Relaxed structures: Ag2MnTeO6

In Ag2MnTeO6, every Te atom was replaced by S, Se or W. Each began in the structure of Ag2MnTeO6, and the atoms and the lattice relaxed within its symmetry.

Ag2MnTeO6 (R3), spin-polarized, unstable to distortion according to a learned potential, relaxed in PBEsol (VASP):
{"group": "R3", "cell": {"a": 5.125, "c": 16.487}, "sites": [["Ag", "3a", 0, 0, 0.2836], ["Ag", "3a", 0, 0, 0.9985], ["Mn", "3a", 0, 0, 0.4777], ["O", "9b", 0.0022, 0.619, 0.2069], ["O", "9b", 0.0135, 0.3866, 0.0753], ["Te", "3a", 0, 0, 0.8046]]}

Ag2MnSO6 (R3), spin-polarized, relaxed in PBEsol (VASP) (doubtful: two programs disagree under PBEsol):
{"group": "R3", "cell": {"a": 4.796, "c": 16.592}, "sites": [["Ag", "3a", 0, 0, 0.286], ["Ag", "3a", 0, 0, 0.9956], ["Mn", "3a", 0, 0, 0.4762], ["O", "9b", 0.0616, 0.3631, 0.4163], ["O", "9b", 0.0628, 0.6966, 0.5328], ["S", "3a", 0, 0, 0.806]]}

Ag2MnSeO6 (R3), spin-polarized, relaxed in PBEsol (VASP) (doubtful: two programs disagree under PBEsol):
{"group": "R3", "cell": {"a": 4.957, "c": 16.494}, "sites": [["Ag", "3a", 0, 0, 0.2853], ["Ag", "3a", 0, 0, 0.9965], ["Mn", "3a", 0, 0, 0.4772], ["O", "9b", 0.0495, 0.3373, 0.4112], ["O", "9b", 0.0533, 0.7082, 0.5378], ["Se", "3a", 0, 0, 0.8052]]}

Ag2MnWO6 (R3), spin-polarized, unstable to distortion according to a learned potential, relaxed in PBEsol (VASP):
{"group": "R3", "cell": {"a": 5.092, "c": 16.319}, "sites": [["Ag", "3a", 0, 0, 0.0026], ["Ag", "3a", 0, 0, 0.7185], ["Mn", "3a", 0, 0, 0.5194], ["O", "9b", 0.0021, 0.613, 0.7923], ["O", "9b", 0.0506, 0.3438, 0.2574], ["W", "3a", 0, 0, 0.1992]]}

Ag2MnSeO6 (R3), held on the lattice of Ag2MnTeO6, spin-polarized, relaxed in r2SCAN (VASP):
{"group": "R3", "cell": {"a": 5.115, "c": 16.814}, "sites": [["Ag", "3a", 0, 0, 0.0001], ["Ag", "3a", 0, 0, 0.7192], ["Mn", "3a", 0, 0, 0.5234], ["O", "9b", 0.01, 0.3914, 0.9201], ["O", "9b", 0.0177, 0.6221, 0.7973], ["Se", "3a", 0, 0, 0.1941]]}

Ag2MnSeO6 (R3), held on the lattice of Ag2MnTeO6, spin-polarized, relaxed in PBEsol (VASP):
{"group": "R3", "cell": {"a": 5.125, "c": 16.487}, "sites": [["Ag", "3a", 0, 0, 0.001], ["Ag", "3a", 0, 0, 0.2799], ["Mn", "3a", 0, 0, 0.4769], ["O", "9b", 0.0547, 0.3375, 0.4115], ["O", "9b", 0.0597, 0.7132, 0.5377], ["Se", "3a", 0, 0, 0.8056]]}
